Relaxed crystal structures

CaAl2Si2O8 (P-1), relaxed in r2SCAN+rVV10:
{"group": "P-1", "cell": {"a": 8.11, "b": 8.746, "c": 9.437, "alpha": 89.73, "beta": 82.09, "gamma": 85.05}, "sites": [["Ca", "2i", 0.1878, 0.0824, 0.0764], ["Ca", "2i", 0.2691, 0.4236, 0.4989], ["Al", "2i", 0.0221, 0.778, 0.5559], ["Al", "2i", 0.1129, 0.728, 0.0468], ["Al", "2i", 0.3793, 0.4322, 0.8104], ["Al", "2i", 0.4978, 0.0596, 0.3118], ["Si", "2i", 0.003, 0.4465, 0.206], ["Si", "2i", 0.1066, 0.0702, 0.706], ["Si", "2i", 0.4037, 0.7601, 0.4462], ["Si", "2i", 0.4772, 0.747, 0.9547], ["O", "2i", 0.0089, 0.0644, 0.3298], ["O", "2i", 0.01, 0.7001, 0.8974], ["O", "2i", 0.0268, 0.1205, 0.8712], ["O", "2i", 0.0689, 0.3784, 0.3527], ["O", "2i", 0.0899, 0.2075, 0.59], ["O", "2i", 0.1372, 0.5589, 0.1363], ["O", "2i", 0.1816, 0.4638, 0.7535], ["O", "2i", 0.2272, 0.6978, 0.5137], ["O", "2i", 0.2935, 0.8277, 0.0223], ["O", "2i", 0.2957, 0.0091, 0.7115], ["O", "2i", 0.3702, 0.9136, 0.3592], ["O", "2i", 0.3936, 0.279, 0.9287], ["O", "2i", 0.4306, 0.1319, 0.1547], ["O", "2i", 0.4439, 0.5961, 0.8737], ["O", "2i", 0.4731, 0.2152, 0.4337], ["O", "2i", 0.4996, 0.3908, 0.6413]]}

MgAl2Si2O8 (P-1), relaxed in r2SCAN+rVV10:
{"group": "P-1", "cell": {"a": 7.878, "b": 8.235, "c": 9.566, "alpha": 89.38, "beta": 84.68, "gamma": 83.76}, "sites": [["Mg", "2i", 0.2338, 0.1066, 0.0007], ["Mg", "2i", 0.2602, 0.3956, 0.5045], ["Al", "2i", 0.0348, 0.756, 0.5497], ["Al", "2i", 0.1012, 0.7432, 0.0416], ["Al", "2i", 0.37, 0.4344, 0.8088], ["Al", "2i", 0.4662, 0.0544, 0.3125], ["Si", "2i", 0.0383, 0.4382, 0.194], ["Si", "2i", 0.1266, 0.0761, 0.6982], ["Si", "2i", 0.4089, 0.742, 0.4575], ["Si", "2i", 0.4712, 0.7609, 0.9508], ["O", "2i", -0.0375, 0.072, 0.3564], ["O", "2i", -0.041, 0.7222, 0.9091], ["O", "2i", 0.0481, 0.1189, 0.8604], ["O", "2i", 0.0921, 0.3794, 0.3507], ["O", "2i", 0.094, 0.2323, 0.5914], ["O", "2i", 0.1652, 0.5634, 0.1247], ["O", "2i", 0.1556, 0.4763, 0.786], ["O", "2i", 0.2406, 0.6472, 0.5089], ["O", "2i", 0.279, 0.8554, -0.0026], ["O", "2i", 0.3269, 0.0366, 0.7104], ["O", "2i", 0.34, 0.9094, 0.3852], ["O", "2i", 0.4095, 0.264, 0.9185], ["O", "2i", 0.4133, 0.1163, 0.1438], ["O", "2i", 0.4508, 0.6004, 0.8697], ["O", "2i", 0.4634, 0.2294, 0.4198], ["O", "2i", 0.4588, 0.3877, 0.6369]]}

CaAl2Ge2O8 (P-1), relaxed in r2SCAN+rVV10:
{"group": "P-1", "cell": {"a": 8.287, "b": 8.953, "c": 9.644, "alpha": 89.95, "beta": 81.89, "gamma": 85.21}, "sites": [["Ca", "2i", 0.179, 0.0811, 0.0845], ["Ca", "2i", 0.2746, 0.425, 0.4969], ["Al", "2i", 0.0167, 0.7727, 0.5594], ["Al", "2i", 0.1077, 0.7352, 0.0461], ["Al", "2i", 0.3811, 0.431, 0.8053], ["Al", "2i", 0.485, 0.0629, 0.3118], ["Ge", "2i", 0.0045, 0.4531, 0.2057], ["Ge", "2i", 0.1146, 0.0687, 0.7023], ["Ge", "2i", 0.3993, 0.7637, 0.4491], ["Ge", "2i", 0.4757, 0.7472, 0.9583], ["O", "2i", 0.0107, 0.0731, 0.3275], ["O", "2i", 0.0064, 0.7023, 0.902], ["O", "2i", 0.0319, 0.1156, 0.8779], ["O", "2i", 0.0796, 0.3787, 0.3552], ["O", "2i", 0.0919, 0.213, 0.5835], ["O", "2i", 0.1452, 0.5727, 0.1349], ["O", "2i", 0.1888, 0.4543, 0.7462], ["O", "2i", 0.2174, 0.6918, 0.5216], ["O", "2i", 0.282, 0.8366, 0.0207], ["O", "2i", 0.3138, 0.0063, 0.704], ["O", "2i", 0.3538, 0.9236, 0.3599], ["O", "2i", 0.3921, 0.2776, 0.9173], ["O", "2i", 0.4197, 0.1291, 0.1561], ["O", "2i", 0.4392, 0.5915, 0.8703], ["O", "2i", 0.4627, 0.2159, 0.4306], ["O", "2i", 0.5025, 0.3994, 0.6386]]}

MgAl2Ge2O8 (P-1), relaxed in r2SCAN+rVV10:
{"group": "P-1", "cell": {"a": 8.079, "b": 8.382, "c": 9.815, "alpha": 89.19, "beta": 84.23, "gamma": 83.93}, "sites": [["Mg", "2i", 0.2355, 0.1069, 0.0018], ["Mg", "2i", 0.2612, 0.3946, 0.5038], ["Al", "2i", 0.033, 0.7478, 0.5487], ["Al", "2i", 0.0938, 0.7519, 0.0403], ["Al", "2i", 0.3681, 0.4297, 0.8064], ["Al", "2i", 0.4564, 0.0583, 0.3116], ["Ge", "2i", 0.0432, 0.442, 0.1916], ["Ge", "2i", 0.1319, 0.0715, 0.6949], ["Ge", "2i", 0.4075, 0.746, 0.4596], ["Ge", "2i", 0.4687, 0.7561, 0.9514], ["O", "2i", -0.0366, 0.0852, 0.3572], ["O", "2i", -0.0459, 0.728, 0.9139], ["O", "2i", 0.0544, 0.1128, 0.8663], ["O", "2i", 0.0956, 0.3836, 0.3562], ["O", "2i", 0.0935, 0.2386, 0.5876], ["O", "2i", 0.1729, 0.5767, 0.1163], ["O", "2i", 0.1588, 0.4674, 0.7882], ["O", "2i", 0.2332, 0.6404, 0.5096], ["O", "2i", 0.2685, 0.8603, -0.0065], ["O", "2i", 0.3427, 0.0351, 0.7034], ["O", "2i", 0.3264, 0.9204, 0.3857], ["O", "2i", 0.4046, 0.2599, 0.9129], ["O", "2i", 0.4049, 0.1136, 0.1455], ["O", "2i", 0.4599, 0.5873, 0.8626], ["O", "2i", 0.4535, 0.2313, 0.4147], ["O", "2i", 0.4487, 0.3906, 0.6352]]}

SrAl2Si2O8 (C2/c), relaxed in r2SCAN+rVV10:
{"group": "C2/c", "cell": {"a": 13.046, "b": 12.962, "c": 8.371, "beta": 99.98}, "sites": [["Sr", "8f", 0.1847, 0.248, 0.2014], ["Al", "8f", 0.0799, 0.3708, 0.5214], ["Al", "8f", 0.1332, 0.0728, 0.8851], ["Si", "8f", 0.0788, 0.1372, 0.5112], ["Si", "8f", 0.1419, 0.4239, 0.898], ["O", "8f", 0.0461, 0.1315, 0.9946], ["O", "8f", 0.0546, 0.3753, 0.9929], ["O", "8f", 0.1071, 0.2502, 0.4449], ["O", "8f", 0.1198, 0.0596, 0.3848], ["O", "8f", 0.1326, 0.4526, 0.3922], ["O", "8f", 0.1399, 0.1246, 0.6957], ["O", "8f", 0.144, 0.3746, 0.7213], ["O", "8f", 0.25, 0.1217, 0.9961]]}

SrAl2Si2O8 (C2/c), relaxed in r2SCAN:
{"group": "C2/c", "cell": {"a": 13.088, "b": 13.001, "c": 8.404, "beta": 99.95}, "sites": [["Sr", "8f", 0.1847, 0.2473, 0.202], ["Al", "8f", 0.0799, 0.3704, 0.523], ["Al", "8f", 0.1332, 0.0728, 0.8863], ["Si", "8f", 0.0786, 0.1371, 0.5126], ["Si", "8f", 0.1416, 0.4237, 0.8992], ["O", "8f", 0.0461, 0.1319, 0.9948], ["O", "8f", 0.0545, 0.3741, 0.9924], ["O", "8f", 0.1079, 0.25, 0.4473], ["O", "8f", 0.1196, 0.0593, 0.3876], ["O", "8f", 0.1318, 0.4532, 0.3952], ["O", "8f", 0.1386, 0.1242, 0.6969], ["O", "8f", 0.1437, 0.3754, 0.7224], ["O", "8f", 0.2502, 0.1215, 0.9958]]}

CaGa2Si2O8 (P-1), relaxed in r2SCAN+rVV10:
{"group": "P-1", "cell": {"a": 8.161, "b": 8.886, "c": 9.523, "alpha": 89.64, "beta": 81.45, "gamma": 85.56}, "sites": [["Ca", "2i", 0.185, 0.0829, 0.0754], ["Ca", "2i", 0.2622, 0.4214, 0.5065], ["Ga", "2i", 0.0269, 0.7809, 0.5574], ["Ga", "2i", 0.1169, 0.7254, 0.0446], ["Ga", "2i", 0.3745, 0.4325, 0.8184], ["Ga", "2i", 0.4942, 0.056, 0.3177], ["Si", "2i", 0.0091, 0.4449, 0.2047], ["Si", "2i", 0.1027, 0.0717, 0.7065], ["Si", "2i", 0.4087, 0.7527, 0.4462], ["Si", "2i", 0.4792, 0.7533, 0.9533], ["O", "2i", 0.02, 0.0572, 0.3257], ["O", "2i", 0.0083, 0.7042, 0.89], ["O", "2i", 0.0302, 0.1179, 0.873], ["O", "2i", 0.072, 0.3841, 0.3525], ["O", "2i", 0.0856, 0.2111, 0.5956], ["O", "2i", 0.1501, 0.5476, 0.1281], ["O", "2i", 0.1701, 0.4594, 0.7581], ["O", "2i", 0.236, 0.6886, 0.522], ["O", "2i", 0.2992, 0.8367, 0.0221], ["O", "2i", 0.2891, 0.0053, 0.7041], ["O", "2i", 0.3649, 0.901, 0.3592], ["O", "2i", 0.3893, 0.2699, 0.9336], ["O", "2i", 0.4241, 0.1303, 0.1565], ["O", "2i", 0.441, 0.6037, 0.878], ["O", "2i", 0.4626, 0.217, 0.4423], ["O", "2i", 0.4971, 0.3966, 0.6396]]}

CaGa2Ge2O8 (P-1), relaxed in r2SCAN+rVV10:
{"group": "P-1", "cell": {"a": 8.334, "b": 9.122, "c": 9.694, "alpha": 89.83, "beta": 80.56, "gamma": 85.58}, "sites": [["Ca", "2i", 0.1811, 0.0781, 0.0813], ["Ca", "2i", 0.2702, 0.4264, 0.5015], ["Ga", "2i", 0.0177, 0.7763, 0.5616], ["Ga", "2i", 0.1047, 0.7324, 0.0449], ["Ga", "2i", 0.3773, 0.4332, 0.8124], ["Ga", "2i", 0.483, 0.0592, 0.3162], ["Ge", "2i", 0.0104, 0.4476, 0.2026], ["Ge", "2i", 0.1102, 0.0683, 0.699], ["Ge", "2i", 0.4051, 0.7578, 0.4523], ["Ge", "2i", 0.4778, 0.7507, 0.9574], ["O", "2i", 0.0292, 0.0613, 0.3266], ["O", "2i", 0.0047, 0.7137, 0.8908], ["O", "2i", 0.0401, 0.1118, 0.878], ["O", "2i", 0.0843, 0.3847, 0.3539], ["O", "2i", 0.0879, 0.219, 0.5903], ["O", "2i", 0.1552, 0.5555, 0.1142], ["O", "2i", 0.178, 0.4525, 0.7519], ["O", "2i", 0.2239, 0.6864, 0.5315], ["O", "2i", 0.2853, 0.8385, 0.0228], ["O", "2i", 0.3022, -0.0156, 0.6834], ["O", "2i", 0.3565, 0.9068, 0.3546], ["O", "2i", 0.3868, 0.2711, 0.9226], ["O", "2i", 0.4189, 0.1218, 0.1531], ["O", "2i", 0.453, 0.5984, 0.864], ["O", "2i", 0.4492, 0.2171, 0.4389], ["O", "2i", 0.5001, 0.4052, 0.6336]]}
